Relaxed structures from a DFT study of randomly placed Ti vacancies in TiSi (Pnma); 6.2 per 100 lattice sites, or 12% of the Ti sites

They can include metastable forms, forms that only their symmetry keeps from distorting, and reference structures, such as a clean host or a free molecule. Many lattices were held, and may come from another functional. Learned potentials proposed many of the starting structures, and made any amorphous part.

A periodic cell (96 Si and 84 Ti atoms), relaxed in PBEsol with the lattice free:
180
Lattice="-12.995 0.0002 0.0252 0.0002 -14.2652 -0.01 -0.0287 0.0105 14.8675" pbc="T T T"
Ti -5.354 -13.359 0.643
Ti -11.862 -13.345 0.644
Ti -5.369 -9.807 0.594
Ti -5.367 -6.235 0.632
Ti -5.373 -2.672 0.625
Si -10.024 -11.58 0.726
Si -3.526 -11.556 0.719
Ti -11.85 -9.816 0.668
Si -10.155 -7.954 0.719
Si -3.551 -8.036 0.707
Si -10.157 -4.528 0.721
Ti -11.859 -2.676 0.686
Si -3.548 -4.457 0.76
Si -10.049 -0.885 0.754
Si -3.542 -0.884 0.751
Si -6.796 -11.581 1.745
Si -0.322 -11.577 1.736
Si -6.788 -8.02 1.735
Si -0.148 -7.908 1.732
Si -0.185 -4.567 1.688
Ti -8.605 -13.368 1.848
Ti -2.103 -13.38 1.819
Ti -8.614 -9.782 1.845
Ti -2.084 -9.745 1.815
Ti -2.112 -6.262 1.837
Ti -8.586 -6.233 1.838
Si -6.79 -4.449 1.77
Ti -2.08 -2.671 1.834
Si -6.795 -0.894 1.774
Si -0.255 -0.889 1.819
Ti -8.624 -2.694 1.869
Ti -10.88 -11.565 3.107
Ti -4.41 -11.586 3.118
Ti -10.931 -8.03 3.147
Ti -4.375 -8.017 3.119
Ti -4.415 -4.464 3.14
Ti -10.878 -4.432 3.124
Ti -10.932 -0.896 3.15
Si -6.211 -13.369 3.214
Si -6.208 -9.794 3.186
Si -6.206 -6.248 3.204
Si -6.208 -2.667 3.238
Ti -4.388 -0.884 3.152
Si -12.811 -13.285 3.293
Si -12.821 -9.84 3.256
Si -12.846 -2.791 3.295
Si -12.786 -6.157 3.404
Si -9.466 -13.349 4.247
Si -2.857 -9.856 4.237
Si -9.465 -6.236 4.202
Si -2.846 -13.301 4.252
Ti -7.63 -11.576 4.328
Si -9.463 -9.793 4.264
Ti -7.641 -8.019 4.346
Ti -1.179 -8.025 4.316
Si -2.868 -6.19 4.272
Si -9.461 -2.684 4.281
Si -2.857 -2.746 4.254
Ti -7.62 -4.466 4.363
Ti -7.646 -0.878 4.367
Ti -1.136 -0.89 4.361
Ti -11.814 -13.376 5.621
Ti -5.352 -13.358 5.601
Ti -5.358 -9.85 5.559
Ti -11.824 -9.786 5.593
Ti -5.358 -6.187 5.575
Ti -11.824 -2.656 5.639
Ti -5.365 -2.703 5.643
Si -3.522 -0.888 5.649
Si -3.481 -11.578 5.702
Si -3.585 -8.038 5.677
Si -10.128 -7.944 5.676
Si -10.138 -4.534 5.693
Si -3.507 -4.465 5.736
Si -10.021 -0.885 5.722
Si -10.033 -11.571 5.765
Si -0.258 -4.523 6.528
Si -0.262 -11.566 6.648
Si -6.674 -7.987 6.728
Si -0.181 -7.957 6.688
Ti -8.563 -13.381 6.809
Ti -2.088 -13.378 6.847
Si -6.774 -11.596 6.759
Ti -2.061 -9.76 6.785
Ti -8.525 -9.74 6.778
Ti -8.572 -6.287 6.815
Ti -2.16 -6.306 6.849
Si -6.805 -4.501 6.818
Ti -8.596 -2.677 6.791
Ti -2.111 -2.661 6.824
Si -6.75 -0.885 6.775
Si -0.262 -0.884 6.768
Ti -4.402 -11.582 8.038
Ti -10.934 -7.909 8.058
Ti -10.928 -4.446 8.101
Ti -4.397 -4.408 8.076
Ti -10.941 -0.965 8.099
Ti -4.393 -0.953 8.057
Si -12.582 -13.274 8.187
Si -12.589 -9.845 8.248
Si -6.099 -9.745 8.159
Si -12.854 -6.128 8.229
Si -12.872 -2.792 8.225
Si -6.17 -13.364 8.295
Si -6.133 -6.289 8.333
Si -6.35 -2.742 8.293
Si -9.714 -9.88 9.024
Si -9.656 -13.274 9.135
Si -3.133 -9.693 9.06
Si -3.051 -13.369 9.193
Ti -1.23 -11.605 9.218
Ti -7.746 -11.533 9.236
Ti -7.749 -8.112 9.234
Ti -1.187 -8.03 9.199
Si -9.354 -6.19 9.226
Si -2.912 -6.194 9.227
Si -9.349 -2.746 9.205
Si -2.863 -2.736 9.282
Ti -7.732 -0.834 9.27
Ti -1.16 -0.836 9.268
Ti -11.885 -13.412 10.615
Si -10.204 -11.515 10.629
Si -3.471 -11.519 10.631
Ti -5.369 -9.83 10.566
Si -10.15 -8.097 10.555
Ti -11.849 -6.236 10.566
Ti -11.843 -2.689 10.572
Ti -5.331 -2.649 10.591
Si -10.03 -0.897 10.6
Si -3.629 -0.839 10.634
Si -10.009 -4.458 10.66
Si -3.688 -4.539 10.653
Si -3.254 -8.294 10.873
Si -6.727 -7.939 11.545
Si -6.773 -4.508 11.52
Si -6.744 -11.663 11.571
Si -0.295 -11.497 11.607
Si -0.303 -8.06 11.627
Si -0.367 -4.463 11.565
Si -6.729 -0.803 11.597
Ti -2.092 -13.356 11.746
Ti -8.663 -13.348 11.745
Ti -8.62 -9.815 11.742
Si -0.326 -0.913 11.666
Ti -8.655 -6.28 11.783
Ti -2.14 -6.264 11.78
Ti -8.613 -2.665 11.798
Ti -2.153 -2.672 11.797
Ti -10.921 -11.574 13.046
Ti -4.459 -11.566 12.998
Si -6.301 -9.793 13.044
Ti -10.909 -8.007 12.98
Ti -4.478 -7.999 13.021
Ti -10.923 -4.436 13.004
Ti -10.924 -0.893 13.017
Ti -4.446 -0.912 13.041
Si -6.24 -13.368 13.117
Si -12.754 -13.35 13.1
Si -12.749 -9.774 13.147
Si -12.731 -6.226 13.149
Si -6.25 -6.196 13.076
Ti -4.46 -4.413 13.063
Si -12.75 -2.696 13.146
Si -6.303 -2.681 13.075
Si -2.966 -9.786 14.035
Si -9.504 -13.366 14.139
Si -3.001 -13.355 14.112
Si -9.533 -6.228 14.134
Si -3.023 -6.218 14.138
Ti -7.684 -11.586 14.219
Ti -1.169 -11.582 14.219
Si -9.489 -9.768 14.153
Ti -7.673 -7.982 14.207
Ti -1.185 -7.984 14.235
Ti -1.215 -4.447 14.213
Si -9.51 -2.684 14.19
Si -3.004 -2.66 14.166
Ti -7.689 -0.88 14.239
Ti -7.681 -4.46 14.257
Ti -1.172 -0.883 14.259

A periodic cell (96 Si and 84 Ti atoms), relaxed in PBEsol with the lattice free:
180
Lattice="-12.9652 0.0022 0.0036 0.0045 -10.6985 -9.9253 -0.0009 -10.6916 9.9177" pbc="T T T"
Si -3.371 -11.486 -9.152
Si -6.781 -11.568 -8.243
Si -0.421 -11.584 -8.13
Ti -8.607 -9.799 -8.034
Ti -10.881 -11.548 -6.883
Ti -4.403 -11.6 -6.799
Ti -10.884 -8.066 -6.836
Si -6.191 -13.353 -6.728
Si -12.827 -9.843 -6.659
Si -6.099 -9.765 -6.739
Si -12.699 -13.371 -6.64
Si -2.864 -9.792 -5.831
Si -3.043 -6.329 -5.814
Si -9.594 -13.418 -5.745
Si -9.453 -6.256 -5.707
Ti -1.205 -15.224 -5.624
Ti -7.65 -15.097 -5.596
Si -2.83 -13.311 -5.644
Ti -7.621 -11.597 -5.59
Si -9.452 -9.836 -5.643
Ti -7.653 -8.037 -5.59
Ti -1.107 -7.979 -5.483
Si -3.639 -15.18 -4.262
Ti -5.321 -13.299 -4.328
Si -10.134 -11.675 -4.266
Ti -5.335 -9.85 -4.325
Ti -11.812 -9.778 -4.32
Si -3.555 -8.05 -4.26
Ti -11.844 -6.233 -4.349
Ti -5.357 -6.208 -4.309
Si -10.14 -15.096 -4.221
Si -3.445 -11.541 -4.247
Si -10.026 -8.018 -4.234
Si -6.603 -15.25 -3.267
Si -0.157 -15.052 -3.324
Si -0.213 -11.66 -3.338
Si -6.787 -11.57 -3.176
Ti -2.021 -9.804 -3.156
Si -6.725 -8.024 -3.213
Si -0.318 -4.451 -3.226
Ti -8.552 -16.925 -3.132
Ti -2.029 -16.894 -3.149
Ti -8.556 -13.413 -3.142
Ti -2.122 -13.404 -3.073
Ti -8.598 -9.805 -3.123
Si -0.235 -8 -3.139
Ti -8.582 -6.263 -3.149
Ti -2.087 -6.279 -3.144
Si -6.79 -4.442 -3.138
Ti -10.843 -18.72 -1.873
Ti -4.393 -11.62 -1.863
Si -12.679 -16.911 -1.788
Ti -10.863 -15.157 -1.813
Ti -4.352 -15.116 -1.817
Si -6.225 -13.399 -1.777
Si -12.668 -13.344 -1.757
Ti -10.859 -11.583 -1.828
Si -12.68 -9.843 -1.762
Si -6.085 -9.745 -1.759
Ti -10.867 -7.978 -1.829
Ti -10.853 -4.42 -1.844
Ti -4.436 -4.396 -1.832
Si -6.027 -16.991 -1.742
Si -6.195 -6.246 -1.723
Si -12.765 -6.148 -1.69
Si -12.798 -2.74 -1.679
Si -6.501 -2.667 -1.551
Si -3.067 -20.402 -0.791
Si -3.077 -17.058 -0.825
Si -3.071 -9.722 -0.831
Si -2.981 -6.252 -0.783
Si -9.299 -20.577 -0.747
Ti -7.617 -18.687 -0.656
Ti -1.118 -18.726 -0.691
Si -9.436 -16.946 -0.743
Ti -1.15 -15.14 -0.709
Si -9.413 -13.381 -0.739
Si -2.964 -13.382 -0.677
Si -9.447 -9.796 -0.737
Si -9.296 -6.116 -0.722
Si -9.135 -2.705 -0.694
Si -2.853 -2.693 -0.684
Ti -1.144 -0.855 -0.655
Ti -7.602 -15.197 -0.641
Ti -7.628 -11.577 -0.643
Ti -1.168 -11.577 -0.627
Ti -7.648 -8.028 -0.636
Ti -1.123 -8.03 -0.615
Ti -11.848 -16.964 0.625
Ti -5.309 -13.413 0.627
Ti -11.817 -9.791 0.638
Ti -11.794 -6.23 0.618
Ti -11.823 -2.604 0.639
Ti -11.866 -20.519 0.683
Ti -5.272 -20.45 0.651
Si -10.035 -18.756 0.678
Ti -5.273 -16.963 0.685
Si -10.014 -15.17 0.724
Ti -11.831 -13.391 0.654
Si -10.005 -11.594 0.724
Si -3.516 -11.554 0.7
Ti -5.345 -9.81 0.666
Si -9.988 -7.981 0.69
Si -3.545 -8.005 0.698
Ti -5.322 -6.197 0.654
Si -3.447 -4.479 0.704
Ti -5.213 -2.653 0.682
Si -9.941 -0.919 0.686
Si -3.353 -15.279 0.786
Si -10.007 -4.405 0.76
Si -3.225 -18.713 0.879
Si -6.769 -18.731 1.721
Si -0.441 -15.237 1.728
Si -6.765 -11.596 1.745
Si -6.757 -7.978 1.746
Si -6.786 -4.436 1.686
Si -0.273 -4.442 1.677
Si -0.639 -18.766 1.805
Ti -8.598 -16.97 1.843
Si -6.762 -15.196 1.772
Ti -8.573 -13.387 1.841
Si -0.288 -11.58 1.752
Ti -8.569 -9.781 1.835
Ti -2.102 -9.774 1.847
Si -0.265 -7.978 1.774
Ti -2.104 -13.336 1.855
Ti -2.1 -6.251 1.889
Ti -8.567 -6.227 1.859
Ti -8.573 -2.674 1.907
Ti -2.12 -2.711 1.877
Ti -10.883 -15.173 3.091
Ti -4.409 -15.153 3.117
Ti -10.883 -11.591 3.109
Ti -4.385 -11.557 3.113
Ti -10.855 -8.016 3.093
Ti -4.39 -8.026 3.094
Ti -4.37 -4.405 3.093
Si -12.729 -16.98 3.154
Si -6.093 -17.027 3.203
Si -12.707 -13.406 3.177
Si -6.197 -13.375 3.206
Si -12.69 -9.786 3.207
Si -6.225 -9.785 3.211
Si -12.527 -6.116 3.193
Si -6.163 -6.189 3.279
Si -9.447 -13.38 4.219
Si -2.977 -13.373 4.241
Si -9.433 -9.806 4.223
Si -9.563 -6.121 4.199
Ti -7.611 -15.175 4.33
Ti -1.182 -15.187 4.308
Ti -7.619 -11.595 4.345
Ti -1.151 -11.586 4.329
Si -2.968 -9.745 4.287
Ti -7.67 -7.98 4.312
Ti -1.127 -7.974 4.308
Si -3.044 -6.27 4.263
Ti -11.83 -13.375 5.576
Ti -5.352 -13.383 5.614
Ti -5.36 -9.865 5.568
Ti -11.806 -9.792 5.582
Si -9.982 -7.995 5.649
Ti -11.815 -6.272 5.622
Si -10.028 -15.164 5.678
Si -3.52 -15.189 5.697
Si -10.013 -11.577 5.7
Si -3.534 -11.58 5.712
Si -3.723 -7.945 5.817
Si -6.591 -7.959 6.645
Ti -8.608 -13.377 6.745
Si -0.262 -11.59 6.727
Si -0.282 -8.024 6.708
Ti -2.111 -13.342 6.796
Si -6.784 -11.606 6.786
Ti -8.547 -9.752 6.767
Ti -2.085 -9.776 6.793
Ti -10.871 -11.643 8.091
Ti -4.407 -11.625 8.112
Si -12.638 -9.804 8.177
Si -6.195 -9.784 8.177

A periodic cell (96 Si and 84 Ti atoms), relaxed in PBEsol with the lattice free:
180
Lattice="6.4731 -10.7303 0.0104 12.9458 7.1533 -0.0039 0.0026 -0.0128 14.8666" pbc="T T T"
Ti 7.652 -6.353 0.632
Ti 14.13 0.896 0.647
Ti 14.082 4.459 0.639
Ti 7.639 -9.807 0.671
Ti 14.072 -6.175 0.7
Si 15.924 -4.463 0.683
Si 2.985 -4.445 0.704
Si 9.306 -4.429 0.677
Ti 14.117 -2.692 0.671
Si 9.16 -0.901 0.72
Si 15.923 -0.92 0.726
Si 9.275 2.648 0.698
Si 9.624 -8.154 0.768
Si 3.076 -0.821 0.808
Si 6.634 -0.974 1.458
Si 6.348 -4.419 1.636
Si 12.626 -0.902 1.708
Si 6.168 2.69 1.672
Si 12.64 2.669 1.722
Si 12.655 6.256 1.738
Si 6.178 -8.054 1.777
Ti 4.402 -6.238 1.841
Ti 10.847 -6.224 1.824
Si 12.606 -4.436 1.754
Ti 4.456 -2.681 1.798
Ti 10.816 -2.672 1.844
Ti 10.797 0.915 1.834
Ti 10.825 4.457 1.81
Ti 17.315 -2.695 1.855
Si 6.704 0.852 3.044
Ti 8.558 -8.026 3.117
Ti 8.604 -4.485 3.14
Ti 15.037 -4.461 3.087
Si 6.781 -2.677 3.144
Ti 2.058 -0.928 3.122
Ti 15.013 -0.906 3.121
Ti 8.523 2.689 3.121
Ti 15.038 2.676 3.095
Si 6.763 -9.839 3.215
Si 6.76 -6.235 3.18
Ti 8.595 -0.909 3.19
Si 13.218 0.882 3.187
Si 13.204 4.451 3.195
Si 13.11 -6.204 3.251
Si 13.105 -2.727 3.277
Si 3.568 0.865 4.105
Si 10.144 -6.208 4.248
Si 3.55 -2.684 4.193
Si 16.461 -2.676 4.239
Si 9.981 0.882 4.225
Si 16.472 0.893 4.223
Si 9.987 4.468 4.215
Ti 5.339 -8.041 4.336
Ti 5.361 -4.464 4.324
Si 10.123 -2.721 4.278
Ti 5.375 -0.921 4.337
Ti 11.813 -0.859 4.343
Ti 5.369 2.63 4.316
Ti 11.795 2.662 4.322
Ti 11.799 6.258 4.314
Ti 7.599 -2.711 5.549
Ti 7.592 0.907 5.499
Ti 7.624 -9.833 5.603
Si 9.452 -8.067 5.627
Ti 7.627 -6.25 5.574
Ti 14.097 -6.293 5.614
Ti 14.103 -2.67 5.628
Ti 14.092 0.902 5.594
Ti 14.099 4.476 5.577
Si 2.976 -4.459 5.681
Si 9.485 -4.478 5.707
Si 15.883 -4.474 5.683
Si 2.97 -0.879 5.66
Si 9.389 -0.902 5.749
Si 15.9 -0.884 5.695
Si 9.426 2.67 5.675
Si 12.61 -4.476 6.631
Si 6.211 -8.02 6.732
Si 6.27 -0.865 6.722
Si 12.664 -0.891 6.731
Si 6.21 2.623 6.746
Si 12.663 2.686 6.715
Si 12.667 6.261 6.698
Ti 4.376 -6.257 6.82
Ti 10.859 -6.318 6.83
Si 6.208 -4.481 6.753
Ti 4.408 -2.652 6.806
Ti 17.329 -2.673 6.801
Ti 4.366 0.882 6.809
Ti 10.877 0.896 6.797
Ti 10.834 4.474 6.819
Ti 10.846 -2.663 6.852
Ti 8.603 -8.084 8.045
Ti 8.572 2.763 8.024
Ti 8.59 -4.488 8.053
Ti 15.036 -4.472 8.098
Ti 2.105 -0.884 8.07
Ti 15.037 -0.916 8.091
Ti 15.055 2.695 8.077
Si 6.757 -9.837 8.181
Si 13.203 -6.236 8.174
Si 13.209 -2.705 8.177
Si 6.899 -2.617 8.157
Si 13.244 0.899 8.178
Si 13.228 4.465 8.157
Si 6.811 -6.259 8.275
Si 6.972 0.825 8.252
Si 9.807 0.878 9.132
Si 9.981 -6.287 9.191
Si 16.486 -2.695 9.201
Si 3.512 -2.646 9.213
Si 9.863 -2.616 9.195
Si 16.446 0.877 9.234
Ti 11.795 6.228 9.244
Ti 5.326 -8.045 9.291
Ti 11.796 -4.468 9.338
Ti 5.292 -4.442 9.253
Ti 5.318 -0.893 9.254
Ti 11.766 -0.864 9.28
Si 3.523 0.88 9.253
Ti 5.338 2.645 9.274
Ti 11.787 2.665 9.304
Si 9.964 4.459 9.26
Ti 7.605 -9.855 10.543
Ti 14.093 -6.169 10.541
Ti 14.07 4.456 10.532
Si 9.362 -4.54 10.618
Ti 7.604 -2.731 10.583
Ti 14.071 -2.683 10.568
Si 9.26 -0.834 10.642
Ti 14.091 0.863 10.575
Si 9.306 -7.997 10.651
Si 2.952 -4.461 10.664
Si 16.021 -4.397 10.749
Si 15.988 -0.974 10.724
Si 9.229 2.621 10.682
Si 2.935 -0.899 10.775
Si 6.308 -4.563 11.598
Si 6.339 -0.81 11.63
Si 6.466 2.585 11.602
Si 6.168 -8.095 11.708
Si 12.663 -4.464 11.745
Ti 10.808 -2.701 11.729
Si 12.599 -0.902 11.661
Ti 10.807 0.89 11.742
Si 12.671 2.659 11.721
Ti 10.857 4.414 11.746
Si 12.545 6.296 11.664
Ti 10.908 -6.297 11.753
Ti 4.373 -6.248 11.782
Ti 4.469 -2.688 11.76
Ti 4.466 0.946 11.757
Ti 8.595 -4.49 13.03
Ti 14.958 -4.444 13.048
Ti 8.56 -0.936 13.03
Ti 15.005 2.601 13.034
Si 6.817 -9.923 13.131
Ti 8.561 -8.071 13.064
Si 13.209 -6.361 13.136
Si 6.789 -6.277 13.113
Si 6.776 -2.719 13.149
Ti 14.988 -0.898 13.052
Si 13.358 4.536 13.064
Si 13.075 -2.604 13.205
Si 13.074 0.806 13.201
Si 6.818 0.933 13.253
Si 16.52 -2.693 14.036
Si 3.343 0.748 13.991
Si 3.367 -2.611 14.076
Ti 5.286 -0.942 14.149
Si 16.472 0.86 14.147
Si 9.814 4.363 14.062
Si 10.1 -6.354 14.181
Ti 5.275 -4.485 14.194
Ti 11.789 -4.493 14.242
Si 10.056 -2.628 14.191
Si 10.022 0.823 14.163
Ti 11.778 2.724 14.223
Ti 11.78 6.177 14.24
Ti 5.368 -8.05 14.258
